Relaxed point defects in Ca2Ga2Se5 (P-3m1)

Each is one defect in a periodic cell, named by the atoms that it adds and removes. Nearby atoms may have rearranged, and its site needn't be the most stable one. Unless it was free, the lattice is the bulk crystal's, which may come from another functional.

Se in place of one Ca atom (Ca13Ga14Se36, charge +1, atomic moments summing to 0.7 μB), loosely relaxed in r2SCAN+rVV10:
63
Lattice="8.0301 6.9542 0 -2.0075 10.4314 0 0 0 16.6501" pbc="T T T"
Se 3.987 6.891 -0.001
Se 1.877 3.363 0.13
Se 6.122 10.308 0.112
Ca 6.066 5.771 1.671
Ca 3.993 9.237 1.725
Ca -0.03 9.252 1.673
Ca 2.019 12.764 1.735
Ca 1.975 5.777 1.768
Ca 6.008 12.701 1.76
Se 0.007 2.323 1.956
Se 6.173 8.179 3.325
Se -0.138 11.666 3.323
Se 4.049 4.7 3.387
Se 1.982 8.135 3.4
Se 3.956 11.555 3.405
Se 6.032 15.047 3.381
Se -0.016 4.678 3.523
Ga 4.023 4.734 5.69
Ga 2.026 8.189 5.705
Ga 6.077 8.243 5.71
Ga -0.059 11.72 5.713
Ga 4.009 11.67 5.705
Ga 6.021 15.153 5.68
Ga 0.001 4.793 5.832
Se 6.027 5.919 6.685
Se -0.008 9.384 6.68
Se 4.034 9.35 6.703
Se 1.968 12.837 6.688
Se -0.009 2.419 6.78
Se 2.051 5.911 6.781
Se 5.955 12.87 6.768
Se -0.001 4.627 9.92
Se 4.01 4.619 9.91
Se 2.009 8.108 9.914
Se 6.014 8.106 9.908
Se -0.001 11.584 9.907
Se 3.997 11.576 9.914
Se 6.018 15.058 9.905
Ga -0.017 2.307 10.933
Ga 2.001 5.792 10.935
Ga 6.006 5.788 10.927
Ga -0.01 9.271 10.926
Ga 4.005 9.268 10.943
Ga 1.984 12.746 10.945
Ga 6 12.743 10.919
Se -0.009 2.269 13.234
Se 1.992 5.744 13.241
Se 5.995 5.726 13.226
Se -0.001 9.221 13.222
Se 4.014 9.212 13.248
Se 6.022 12.66 13.221
Se 2.006 12.691 13.251
Ca 6.019 14.984 14.818
Ca -0.009 4.577 14.882
Ca 3.994 4.583 14.869
Ca 6.026 8.034 14.868
Ca 1.991 8.068 14.875
Ca -0.019 11.526 14.866
Ca 4.022 11.529 14.869
Se -0.019 6.898 16.643
Se 2.022 10.412 16.643
Se 4.007 13.85 16.623
Se 6.023 17.281 16.554

Se in place of one Ca atom (Ca13Ga14Se36, charge -1, atomic moments summing to 0.6 μB), loosely relaxed in r2SCAN+rVV10:
63
Lattice="8.0301 6.9542 0 -2.0075 10.4314 0 0 0 16.6501" pbc="T T T"
Se 4 6.946 0.015
Se 4.035 13.915 0.011
Ca -0.028 9.328 1.674
Ca 1.951 12.755 1.666
Ca 1.952 5.74 1.767
Ca 6.048 5.848 1.78
Ca 4.127 9.265 1.77
Ca 6.078 12.666 1.768
Se 1.081 1.711 1.959
Se 0.018 4.445 3.422
Se 4.016 4.618 3.398
Se 2.008 8.108 3.364
Se 6.195 8.184 3.421
Se 3.98 11.623 3.392
Se 6.063 15.055 3.396
Se 0.307 11.411 3.777
Ga -0.071 4.741 5.666
Ga 3.949 4.663 5.704
Ga 5.893 8.127 5.665
Ga 1.93 8.153 5.671
Ga 3.94 11.624 5.696
Ga 5.949 15.119 5.699
Ga -0.191 11.694 6.063
Se 5.938 5.822 6.732
Se 1.955 5.861 6.73
Se 3.896 9.317 6.724
Se 5.913 12.813 6.718
Se -0.087 9.237 6.817
Se 1.979 12.827 6.82
Se -0.198 2.431 6.852
Se -0.015 4.667 9.893
Se 3.992 4.651 9.903
Se 1.987 8.132 9.899
Se 5.994 8.133 9.897
Se -0.016 11.605 9.901
Se 3.995 11.597 9.884
Se 5.999 15.087 9.887
Ga -0.036 2.35 10.92
Ga 1.98 5.825 10.935
Ga 5.987 5.815 10.916
Ga -0.029 9.288 10.928
Ga 3.983 9.29 10.929
Ga 1.988 12.765 10.931
Ga 5.988 12.776 10.898
Se -0.009 2.315 13.209
Se 2.004 5.784 13.226
Se 6.061 5.84 13.205
Se 0.011 9.269 13.222
Se 3.988 9.276 13.221
Se 6.003 12.716 13.191
Se 2.009 12.752 13.225
Ca 6.024 15.016 14.839
Ca -0.031 4.627 14.883
Ca 4.081 4.67 14.85
Ca 2.009 8.093 14.897
Ca 5.997 8.153 14.899
Ca -0.015 11.596 14.887
Ca 4.022 11.589 14.909
Se 2.055 3.572 16.481
Se 5.959 17.309 16.493
Se -0.009 6.958 16.639
Se 2.034 10.411 16.622
Se 6.029 10.435 16.605

Ca in place of one Se atom (Ca15Ga14Se34, charge +2), relaxed in r2SCAN+rVV10:
63
Lattice="8.0301 6.9542 0 -2.0075 10.4314 0 0 0 16.6501" pbc="T T T"
Se 2.046 3.49 0.019
Se -0.005 7.047 0.045
Se 2.041 10.406 0.001
Se 6.001 10.428 0.02
Ca 0.001 2.311 1.832
Ca 6.017 5.786 1.765
Ca 4.006 9.249 1.841
Ca 0 9.323 1.841
Ca 2.049 12.749 1.805
Ca 5.999 12.776 1.827
Ca 2.002 5.807 1.862
Se -0.027 4.634 3.422
Se 4.033 4.636 3.411
Se 1.986 8.125 3.445
Se 6.028 8.084 3.416
Se 0.023 11.636 3.434
Se 4.023 11.577 3.431
Se 6.011 15.093 3.411
Ga 0.008 4.58 5.729
Ga 4.032 4.584 5.718
Ga 2.011 8.071 5.748
Ga 6.035 8.072 5.727
Ga 0.004 11.55 5.742
Ga 4.031 11.554 5.735
Ga 6.027 15.036 5.717
Se 2.007 5.746 6.736
Se 6.015 5.753 6.733
Se -0.011 9.23 6.742
Se 4.015 9.241 6.734
Se 2.011 12.713 6.737
Se 6.032 12.725 6.737
Se -0.004 2.28 6.764
Se 3.922 4.437 9.84
Se 5.845 7.909 9.767
Se 2.087 8.02 9.839
Se 0.192 11.401 9.804
Se 4.087 11.526 9.89
Se 5.993 15.106 9.871
Se -0.024 4.619 10.01
Ga 5.769 5.696 10.766
Ga 2.01 5.762 10.785
Ga 0.171 9.17 10.774
Ga 6.005 12.83 10.783
Ga 4.091 9.181 10.865
Ga 2.023 12.551 10.894
Ca -0.02 0.802 11.734
Ga -0.045 3.834 12.452
Se 6.094 5.904 13.124
Se -0.081 9.417 13.132
Se 1.859 5.64 13.156
Se 4.059 9.192 13.193
Se 6.166 12.602 13.158
Se 1.989 12.769 13.21
Ca 4.043 4.654 14.865
Ca 1.962 8.125 14.856
Ca 4.009 11.561 14.858
Ca 6.029 15.045 14.87
Ca 5.923 8.111 15.037
Ca 0.113 11.614 15.03
Ca 0.005 4.727 15.248
Se 0.007 0.026 16.564
Se 3.953 6.939 16.633
Se 4.029 13.903 16.583

Ca in place of one Se atom (Ca15Ga14Se34, charge +4), relaxed in r2SCAN+rVV10:
63
Lattice="8.0301 6.9542 0 -2.0075 10.4314 0 0 0 16.6501" pbc="T T T"
Se 7.986 6.915 0.04
Se 5.982 10.399 0.03
Se 3.931 6.892 0.051
Se -0.03 7.048 0.104
Se 2.062 10.355 0.096
Ca -0.04 2.292 1.842
Ca 5.981 5.734 1.832
Ca 2.008 12.73 1.84
Ca 1.953 5.779 1.888
Ca 4.011 9.203 1.9
Ca -0.019 9.289 1.931
Ca 5.964 12.749 1.85
Se -0.069 4.593 3.487
Se 3.975 4.609 3.467
Se 1.979 8.085 3.515
Se 6.043 8.051 3.495
Se -0.033 11.64 3.505
Se 3.984 11.551 3.473
Se 5.988 15.05 3.484
Ga 3.992 4.587 5.756
Ga -0.006 4.85 5.755
Ga 5.818 7.972 5.764
Ga 2.003 8.093 5.804
Ga 0.197 11.454 5.767
Ga 4.04 11.573 5.759
Ga 5.986 15.08 5.771
Se -0.026 2.304 6.624
Se 5.966 5.74 6.826
Se 2.015 5.79 6.826
Se -0.018 9.237 6.834
Se 3.981 9.273 6.819
Se 2.032 12.728 6.824
Se 5.997 12.773 6.813
Ga -0.072 2.297 9.036
Se 5.921 8.081 9.801
Se 0.049 4.695 9.875
Se 4.081 4.681 9.873
Se 2.024 8.21 9.89
Se 4.061 11.625 9.87
Se 6.057 15.057 9.896
Se -0.014 11.621 9.965
Ga 2.148 5.964 10.846
Ga 2.14 12.819 10.843
Ga 6.102 5.815 10.925
Ga 4.034 9.351 10.943
Ga 6.012 12.775 10.931
Ga -0.035 9.222 10.97
Ca 1.114 3.062 12.124
Se 1.862 5.651 13.166
Se 6.04 5.854 13.221
Se 4.073 9.201 13.234
Se 6.101 12.509 13.223
Se 1.752 12.728 13.164
Se -0.079 9.369 13.264
Ca 4.014 4.633 14.912
Ca 1.979 8.088 14.917
Ca 3.956 11.553 14.909
Ca 5.98 15 14.9
Ca 5.909 8.03 15.093
Ca -0.07 4.798 15.242
Ca 0.082 11.43 15.217
Se 1.967 3.443 16.622
Se 3.975 13.867 16.629

Ca in place of one Se atom (Ca15Ga14Se34, charge -2), relaxed in r2SCAN+rVV10:
63
Lattice="8.0301 6.9542 0 -2.0075 10.4314 0 0 0 16.6501" pbc="T T T"
Ca 0.005 2.316 1.821
Ca 2.013 5.786 1.804
Ca 6.034 5.802 1.795
Ca 0.005 9.273 1.795
Ca 4.033 9.266 1.809
Ca 6.021 12.747 1.79
Ca 2.015 12.754 1.791
Se 4.036 4.639 3.388
Se 0 4.679 3.361
Se 2.012 8.11 3.375
Se 6.006 8.096 3.388
Se 0.042 11.569 3.355
Se 4.014 11.593 3.386
Se 6.023 15.06 3.38
Ga -0.001 4.274 5.716
Ga 4.081 4.667 5.74
Ga 1.989 8.1 5.719
Ga 3.932 11.648 5.734
Ga -0.354 11.703 5.709
Ga 5.983 15.011 5.731
Ga 6.253 8.397 5.757
Se 6.055 5.769 6.695
Se 2.147 5.858 6.7
Se -0.043 9.114 6.684
Se 3.855 9.372 6.688
Se 1.972 12.796 6.659
Se 5.931 12.757 6.668
Ca 0.029 2.356 7.86
Se 4.066 4.661 9.799
Se 2.012 8.116 9.803
Se 3.997 11.598 9.796
Se 6.029 15.037 9.79
Se 0.035 4.569 9.969
Se 6.075 8.162 9.953
Se -0.061 11.603 9.959
Ga 6.066 5.743 10.873
Ga 2.105 5.828 10.876
Ga -0.021 9.173 10.878
Ga 3.944 9.333 10.878
Ga 5.951 12.749 10.872
Ga 2.037 12.801 10.869
Ga -0.009 2.311 11.12
Se 2.013 5.783 13.174
Se 6.035 5.802 13.172
Se 0.012 9.28 13.176
Se 4.035 9.264 13.177
Se 2.014 12.743 13.172
Se 6.045 12.742 13.173
Se 0.013 2.309 13.373
Ca 4.022 4.628 14.87
Ca 0.008 4.668 14.926
Ca 2.019 8.108 14.868
Ca 5.999 8.09 14.928
Ca 0.049 11.57 14.927
Ca 4.032 11.589 14.868
Ca 6.031 15.071 14.868
Se 2.024 3.48 16.601
Se 4.004 6.938 16.601
Se 0.007 6.972 16.596
Se -1.998 10.422 16.598
Se 2.041 10.418 16.597
Se 6.022 10.433 16.6
Se 4.025 13.91 16.581

Ca in place of one Se atom (Ca15Ga14Se34, charge -4), relaxed in r2SCAN+rVV10:
63
Lattice="8.0301 6.9542 0 -2.0075 10.4314 0 0 0 16.6501" pbc="T T T"
Ca -0.001 2.334 1.799
Ca 2.001 5.789 1.792
Ca 6.038 5.804 1.772
Ca 0.001 9.301 1.776
Ca 4.033 9.288 1.775
Ca 2.005 12.762 1.769
Ca 6.033 12.751 1.785
Se 2.013 8.128 3.335
Se 5.998 8.104 3.343
Se 4.036 4.647 3.362
Se 0.004 4.673 3.375
Se 0.027 11.592 3.352
Se 4.007 11.61 3.367
Se 6.03 15.072 3.362
Ga 4.103 4.656 5.721
Ga 2.01 8.115 5.683
Ga 6.287 8.373 5.721
Ga 3.96 11.648 5.728
Ga -0.351 11.744 5.729
Ga 6.009 14.983 5.722
Ga 0.106 4.234 5.758
Se -0.019 9.102 6.647
Se 3.872 9.369 6.638
Se 1.986 12.79 6.628
Se 6.074 5.745 6.651
Se 2.188 5.888 6.66
Se 5.955 12.741 6.654
Ca -0.042 2.272 7.913
Se 4.214 4.687 9.876
Se 1.994 8.069 9.891
Se 3.769 11.583 9.895
Se 6.027 15.042 9.866
Se 0.362 4.458 9.955
Se 5.977 8.314 10.028
Se -0.278 11.448 9.987
Ga 6.005 12.572 10.723
Ga 1.862 12.76 10.841
Ga 2.254 5.758 10.896
Ga 6.146 5.809 10.886
Ga -0.08 9.108 10.914
Ga 3.845 9.388 10.916
Ga -0.029 2.322 11.131
Se 6.041 12.754 13.149
Se 2.033 5.811 13.208
Se 6.047 5.835 13.215
Se 0.026 9.291 13.22
Se 4.014 9.27 13.226
Se 1.962 12.776 13.198
Se -0.004 2.326 13.396
Ca 4.034 11.637 14.806
Ca 6.028 15.049 14.834
Ca 4.026 4.637 14.857
Ca -0.022 4.708 14.878
Ca 2.017 8.119 14.88
Ca 5.993 8.105 14.927
Ca 0.041 11.594 14.914
Se 2.005 3.502 16.605
Se 4.003 6.946 16.619
Se 0.009 6.985 16.617
Se -1.999 10.429 16.602
Se 2.04 10.441 16.599
Se 6.017 10.453 16.603
Se 4.023 13.918 16.602

Ca in place of one Se atom (Ca15Ga14Se34, charge +3, atomic moments summing to 0.7 μB), relaxed in r2SCAN+rVV10:
63
Lattice="8.0301 6.9542 0 -2.0075 10.4314 0 0 0 16.6501" pbc="T T T"
Se 1.97 3.451 0
Se 7.987 6.93 0.044
Se 5.99 10.401 0.036
Se 3.975 13.873 0.003
Se 3.931 6.903 0.05
Se -0.031 7.03 0.1
Se 2.051 10.36 0.097
Ca -0.038 2.296 1.848
Ca 5.977 5.744 1.823
Ca 2.007 12.729 1.84
Ca 5.968 12.751 1.843
Ca 1.962 5.786 1.878
Ca 4.005 9.214 1.88
Ca -0.021 9.285 1.911
Se -0.06 4.609 3.47
Se 3.977 4.611 3.462
Se 1.981 8.095 3.505
Se 6.023 8.055 3.473
Se -0.026 11.627 3.493
Se 3.99 11.555 3.465
Se 5.984 15.057 3.47
Ga -0.013 4.799 5.749
Ga 3.993 4.588 5.755
Ga 5.852 7.997 5.751
Ga 1.997 8.088 5.796
Ga 0.147 11.483 5.769
Ga 4.035 11.584 5.754
Ga 5.985 15.068 5.762
Se -0.044 2.301 6.622
Se 5.97 5.747 6.808
Se 2.009 5.781 6.813
Se -0.027 9.238 6.812
Se 3.98 9.279 6.792
Se 2.024 12.728 6.814
Se 6.001 12.768 6.81
Ga -0.166 2.22 9.133
Se 5.702 7.938 9.777
Se 4.028 4.601 9.936
Se 0.072 4.847 9.862
Se 1.988 8.249 9.937
Se 0.177 11.538 9.894
Se 4.195 11.603 9.908
Se 6.024 15.108 9.941
Ga 2.08 6.004 10.847
Ga 2.224 12.69 10.852
Ga 6.007 5.775 10.953
Ga -0.039 9.289 10.976
Ga 4.025 9.317 10.959
Ga 6.101 12.828 10.968
Ca 1.3 3.079 11.929
Se 1.871 5.638 13.189
Se 1.803 12.716 13.195
Se 6.021 5.85 13.258
Se 4.055 9.22 13.262
Se -0.099 9.389 13.285
Se 6.076 12.57 13.269
Ca 4.011 4.629 14.922
Ca 1.964 8.09 14.902
Ca 3.96 11.56 14.923
Ca 5.977 15.017 14.911
Ca 5.904 8.039 15.08
Ca -0.063 4.777 15.202
Ca 0.084 11.455 15.202

Ca in place of one Se atom (Ca15Ga14Se34, charge -1, atomic moments summing to 0.6 μB), relaxed in r2SCAN+rVV10:
63
Lattice="8.0301 6.9542 0 -2.0075 10.4314 0 0 0 16.6501" pbc="T T T"
Ca 0.031 2.302 1.792
Ca 2.021 5.783 1.789
Ca 6.043 5.793 1.778
Ca 0.012 9.274 1.793
Ca 4.028 9.267 1.791
Ca 6.022 12.743 1.771
Ca 2.023 12.751 1.788
Se 4.046 4.645 3.385
Se 0.001 4.652 3.361
Se 2.018 8.096 3.378
Se 6.024 8.106 3.368
Se 0.059 11.568 3.368
Se 4.029 11.584 3.388
Se 6.03 15.052 3.38
Ga -0.166 4.35 5.68
Ga 4.078 4.673 5.722
Ga 1.949 8.038 5.706
Ga 6.145 8.445 5.692
Ga 3.948 11.632 5.72
Ga -0.291 11.729 5.716
Ga 6.002 15.066 5.714
Se 2.033 5.742 6.669
Se 6.066 5.878 6.666
Se -0.02 9.138 6.685
Se 3.873 9.314 6.672
Se 2.044 12.823 6.675
Se 5.944 12.783 6.677
Ca 0.019 2.316 7.867
Se 4.058 4.657 9.818
Se 2.021 8.113 9.813
Se 3.997 11.597 9.807
Se 6.033 15.032 9.798
Se 0.018 4.572 9.961
Se 6.085 8.164 9.961
Se -0.048 11.611 9.963
Ga 6.07 5.742 10.885
Ga 2.096 5.833 10.892
Ga -0.016 9.178 10.888
Ga 3.943 9.338 10.899
Ga 2.04 12.805 10.882
Ga 5.949 12.755 10.887
Ga -0.003 2.326 11.132
Se 2.01 5.779 13.182
Se 6.037 5.801 13.178
Se 0.013 9.276 13.179
Se 4.039 9.259 13.187
Se 2.016 12.738 13.175
Se 6.046 12.736 13.179
Se 0.017 2.31 13.38
Ca 4.026 4.626 14.873
Ca 0.011 4.666 14.936
Ca 2.019 8.105 14.876
Ca 6.004 8.087 14.933
Ca 0.051 11.567 14.931
Ca 4.034 11.584 14.875
Ca 6.033 15.066 14.872
Se 2.031 3.479 16.61
Se 4.01 6.937 16.612
Se 0.01 6.97 16.611
Se -1.993 10.416 16.606
Se 2.043 10.416 16.607
Se 6.027 10.427 16.609
Se 4.027 13.906 16.588

Ca in place of one Ga atom (Ca15Ga13Se35, charge -1), relaxed in r2SCAN+rVV10:
63
Lattice="8.0301 6.9542 0 -2.0075 10.4314 0 0 0 16.6501" pbc="T T T"
Se 2.016 3.481 0.039
Se 0.003 6.954 0.015
Se 4.018 6.957 0.015
Se -2.006 10.424 0.038
Se 2.006 10.431 0.014
Se 6.018 10.434 0.037
Se 4.018 13.908 0.017
Ca 0 2.32 1.772
Ca 2.006 5.799 1.761
Ca 6.019 5.8 1.761
Ca 0.004 9.275 1.761
Ca 4.014 9.27 1.76
Ca 2.009 12.746 1.759
Ca 6.029 12.752 1.76
Se 0.001 4.637 3.435
Se 4.015 4.636 3.409
Se 2.008 8.116 3.419
Se 6.022 8.118 3.435
Se -0.001 11.593 3.433
Se 4.016 11.592 3.409
Se 6.021 15.07 3.409
Ga 0.011 4.643 5.736
Ga 4.03 4.632 5.706
Ga 2.014 8.106 5.718
Ga 6.015 8.102 5.735
Ga 0.021 11.569 5.733
Ga 4.02 11.586 5.704
Ga 6.031 15.054 5.706
Se 2.025 5.795 6.74
Se 6.027 5.781 6.736
Se -0.008 9.25 6.746
Se 4 9.284 6.74
Se 6.008 12.749 6.736
Se 2.013 12.756 6.733
Se 0 2.314 6.772
Se 0.011 5.049 9.776
Se 5.627 7.886 9.774
Se 0.378 11.379 9.777
Se 1.998 8.116 9.941
Se 4.144 11.602 9.949
Se 5.973 15.161 9.949
Se 3.968 4.528 9.951
Ca -0.016 2.293 10.587
Ga 1.999 5.835 10.938
Ga 5.891 5.763 10.945
Ga 0.034 9.26 10.944
Ga 3.97 9.257 10.941
Ga 2.089 12.658 10.949
Ga 6.073 12.867 10.947
Se 2.019 5.796 13.248
Se 0.002 2.317 13.286
Se 6.006 5.787 13.253
Se 0.002 9.268 13.255
Se 4.011 9.276 13.251
Se 2.026 12.736 13.258
Se 6.032 12.767 13.257
Ca 0.006 4.6 14.87
Ca 4.014 4.632 14.887
Ca 2.01 8.111 14.882
Ca 6.055 8.13 14.869
Ca -0.03 11.609 14.871
Ca 4.025 11.589 14.885
Ca 6.022 15.074 14.884

Ga in place of one Se atom (Ca14Ga15Se34, charge +1), relaxed in r2SCAN+rVV10:
63
Lattice="8.0301 6.9542 0 -2.0075 10.4314 0 0 0 16.6501" pbc="T T T"
Se 2.032 3.539 0.025
Se 3.948 6.967 0.029
Se 2.061 10.417 0.034
Se 6.017 10.483 0.027
Se 6.021 17.365 0.061
Ca 0.007 2.338 1.822
Ca 1.972 5.822 1.819
Ca 5.995 5.792 1.803
Ca 0.015 9.264 1.807
Ca 4.029 9.282 1.845
Ca 2.029 12.773 1.802
Ca 6.018 12.796 1.773
Se -0.034 4.656 3.433
Se 3.987 4.655 3.421
Se 2.011 8.127 3.445
Se 6.039 8.107 3.435
Se 0.018 11.598 3.417
Se 4.033 11.623 3.418
Se 6.015 15.09 3.417
Ga 0 4.622 5.738
Ga 4.015 4.624 5.723
Ga 2.012 8.092 5.747
Ga 6.02 8.095 5.739
Ga 0.015 11.577 5.722
Ga 4.024 11.586 5.72
Ga 6.028 15.038 5.719
Se 0 2.301 6.743
Se 6.015 5.771 6.734
Se -0.013 9.255 6.733
Se 4.004 9.28 6.736
Se 2.012 12.75 6.731
Se 1.998 5.78 6.757
Se 6.017 12.735 6.755
Se 5.836 7.999 9.671
Se 0.214 11.477 9.682
Se 0.004 4.514 9.949
Se 4.001 4.541 9.918
Se 2.01 8.016 9.926
Se 4.058 11.533 9.925
Se 6.026 15.007 9.87
Ga -0.003 2.015 10.784
Ga 5.98 5.783 10.76
Ga 0.02 9.258 10.759
Ga 1.975 5.691 10.919
Ga 4.022 9.191 10.892
Ga 2.025 12.65 10.908
Ga 6.051 12.677 10.917
Ga 0.016 1.066 13.075
Se 6.197 6.083 13.109
Se -0.16 9.565 13.111
Se 1.958 5.799 13.235
Se 4.108 9.259 13.219
Se 6.078 12.743 13.236
Se 1.876 12.814 13.228
Ca 1.97 8.176 14.835
Ca 3.994 11.627 14.838
Ca 0.007 4.579 14.921
Ca 4.049 4.723 14.858
Ca 6.029 15.076 14.892
Ca 5.942 8.154 15.141
Ca 0.08 11.633 15.155
Se 0.005 6.961 16.601
Se 4.003 13.94 16.604

Ga in place of one Se atom (Ca14Ga15Se34, charge +3), loosely relaxed in r2SCAN+rVV10:
63
Lattice="8.0301 6.9542 0 -2.0075 10.4314 0 0 0 16.6501" pbc="T T T"
Se -1.87 10.297 0.046
Se 2.136 10.366 0.046
Se 4.135 13.85 0.05
Se 0.124 6.87 0.133
Se 4.157 6.901 0.112
Ca 0.137 2.236 1.487
Ca 6.168 5.694 1.729
Ca 0.191 9.213 1.73
Ca 4.173 9.269 1.712
Ca 6.088 12.636 1.713
Ca 2.111 12.693 1.741
Ca 2.161 5.689 1.758
Se 4.167 4.57 3.472
Se 0.054 11.521 3.456
Se 4.103 11.535 3.487
Se 0.076 4.381 3.57
Se 6.349 8.055 3.595
Se -1.456 7.813 3.825
Se 2.451 7.978 3.803
Ga 0.089 2.289 4.832
Ga 4.568 7.929 5.149
Ga -0.524 5.96 5.24
Ga 3.599 4.704 5.73
Ga 3.759 11.774 5.76
Ga -0.067 11.646 5.892
Ga 5.538 15.354 5.947
Ga 1.653 8.369 6.091
Se 1.509 5.97 6.73
Se 5.426 6.079 6.699
Se 1.784 12.901 6.836
Se 3.73 9.487 6.878
Se 5.664 13.013 6.863
Se -0.376 9.477 6.977
Se 0.057 4.582 9.921
Se 4.071 4.613 9.943
Se 2.06 8.086 9.94
Se 6.098 8.097 9.911
Se 4.069 11.559 9.946
Se 0.054 11.568 9.956
Se 6.073 15.047 9.961
Ga 2.044 5.766 10.944
Ga 6.06 5.795 10.949
Ga 4.077 9.237 10.944
Ga 6.082 12.714 10.936
Ga 0.042 2.295 10.973
Ga 0.052 9.257 10.964
Ga 2.052 12.73 10.95
Se 2.127 5.748 13.249
Se 4.11 9.202 13.25
Se 6.129 12.673 13.24
Se 0.112 2.252 13.274
Se 6.154 5.727 13.25
Se 0.123 9.189 13.267
Se 2.112 12.712 13.251
Ca 0.121 4.589 14.835
Ca 6.124 8.037 14.839
Ca 0.128 11.516 14.837
Ca 4.111 11.534 14.832
Ca 4.141 4.597 14.852
Ca 2.129 8.04 14.89
Ca 6.146 14.973 14.852
Se 2.144 3.434 16.644
Se 6.125 10.378 16.636

Ga in place of one Se atom (Ca14Ga15Se34, charge +5), relaxed in r2SCAN+rVV10:
63
Lattice="8.0301 6.9542 0 -2.0075 10.4314 0 0 0 16.6501" pbc="T T T"
Se 1.977 3.373 0.076
Se -0.076 7.028 0.078
Se 4.116 6.974 0.085
Se 6.091 10.343 0.052
Se 1.908 10.419 0.052
Se 4.054 13.998 0.058
Ca 2.003 5.793 1.899
Ca 4.053 9.297 1.907
Ca 2.008 12.699 1.908
Ca 5.98 12.762 1.91
Ca 0.014 2.485 2.12
Ca 5.859 5.706 2.127
Ca 0.142 9.172 2.116
Se 6.047 8.113 3.512
Se -0.007 11.557 3.516
Se 4.013 11.589 3.519
Se 6.004 15.079 3.516
Se 3.854 4.518 3.575
Se -0.024 4.812 3.575
Se 2.177 8.042 3.568
Ga 6.022 8.099 5.832
Ga 0.014 11.579 5.834
Ga 4.022 11.58 5.826
Ga 6.028 15.049 5.834
Ga 0.009 4.649 5.88
Ga 3.99 4.605 5.879
Ga 2.033 8.088 5.874
Se -0.003 2.313 6.823
Se 6.005 5.781 6.823
Se -0.001 9.259 6.825
Se 4.027 9.272 6.84
Se 2.002 12.719 6.848
Se 6.006 12.753 6.844
Se 2.002 5.792 6.896
Se 5.979 8.171 9.846
Se 4.013 11.601 9.844
Se 0.032 4.712 9.855
Se 3.954 4.65 9.853
Se 2.042 8.074 9.856
Se 0.061 11.633 9.863
Se 6.015 15.022 9.856
Ga -0.002 2.395 10.597
Ga 5.967 5.801 10.588
Ga 0.037 9.261 10.597
Ga 3.951 9.342 10.901
Ga 5.991 12.693 10.902
Ga 2.081 12.792 10.906
Ga 2.002 5.812 11
Ga 0.001 0.001 12.862
Se -0.002 2.304 13.101
Se 6.031 5.821 13.097
Se -0.016 9.272 13.107
Se 3.667 9.368 13.202
Se 6.112 12.408 13.2
Se 2.283 13.004 13.206
Se 2.02 5.798 13.312
Ca 5.688 8.316 14.781
Ca 0.353 11.773 14.769
Ca 6.001 14.678 14.781
Ca 4.022 11.585 15.034
Ca 0.061 4.643 15.086
Ca 3.983 4.68 15.101
Ca 1.985 8.058 15.098

Ga in place of one Se atom (Ca14Ga15Se34, charge -1), loosely relaxed in r2SCAN+rVV10:
63
Lattice="8.0301 6.9542 0 -2.0075 10.4314 0 0 0 16.6501" pbc="T T T"
Se 1.994 3.465 0.01
Se 8.023 6.968 0.009
Se 6.034 10.427 0.011
Ca 1.991 5.789 1.781
Ca 6.003 5.802 1.784
Ca -0.006 9.283 1.777
Ca 4.023 9.266 1.782
Ca 2.004 12.733 1.782
Ca 6.033 12.757 1.79
Ca -0.009 2.32 1.888
Se 3.997 4.619 3.404
Se 2.001 8.116 3.386
Se 0.047 11.558 3.434
Se 4.026 11.592 3.407
Se 6.007 15.087 3.402
Se -0.002 4.701 3.453
Se 5.964 8.08 3.451
Ga 3.996 4.582 5.716
Ga 1.998 8.124 5.696
Ga 4.036 11.604 5.72
Ga 5.975 15.087 5.716
Ga 0.028 4.687 5.832
Ga 5.972 8.094 5.83
Ga 0.003 11.548 5.805
Ga -0.024 2.332 6.367
Se 5.936 5.732 6.729
Se 2.076 5.874 6.729
Se -0.01 9.184 6.721
Se 3.908 9.309 6.727
Se 2.048 12.71 6.723
Se 5.981 12.837 6.72
Se 0.005 4.622 9.902
Se 4.021 4.634 9.913
Se 2.013 8.118 9.912
Se 6.042 8.125 9.901
Se -0.009 11.604 9.897
Se 4.022 11.592 9.91
Se 6.031 15.072 9.91
Ga 2.007 5.8 10.933
Ga 6.024 5.798 10.934
Ga -0.003 9.284 10.934
Ga 4.01 9.283 10.933
Ga 2 12.755 10.936
Ga 6.017 12.756 10.933
Ga -0.008 2.328 10.961
Se 2.004 5.782 13.232
Se 6.011 5.794 13.235
Se -0.005 9.276 13.234
Se 4.025 9.269 13.234
Se 2.011 12.734 13.238
Se 6.032 12.755 13.234
Se -0.001 2.316 13.257
Ca -0.001 4.636 14.914
Ca 4.005 4.622 14.905
Ca 2.007 8.11 14.885
Ca 6.019 8.11 14.913
Ca -0.001 11.588 14.912
Ca 4.029 11.586 14.903
Ca 6.015 15.078 14.904
Se 4.001 6.947 16.632
Se -0.002 6.965 16.631
Se 2.015 10.425 16.629
Se 4.013 13.906 16.641
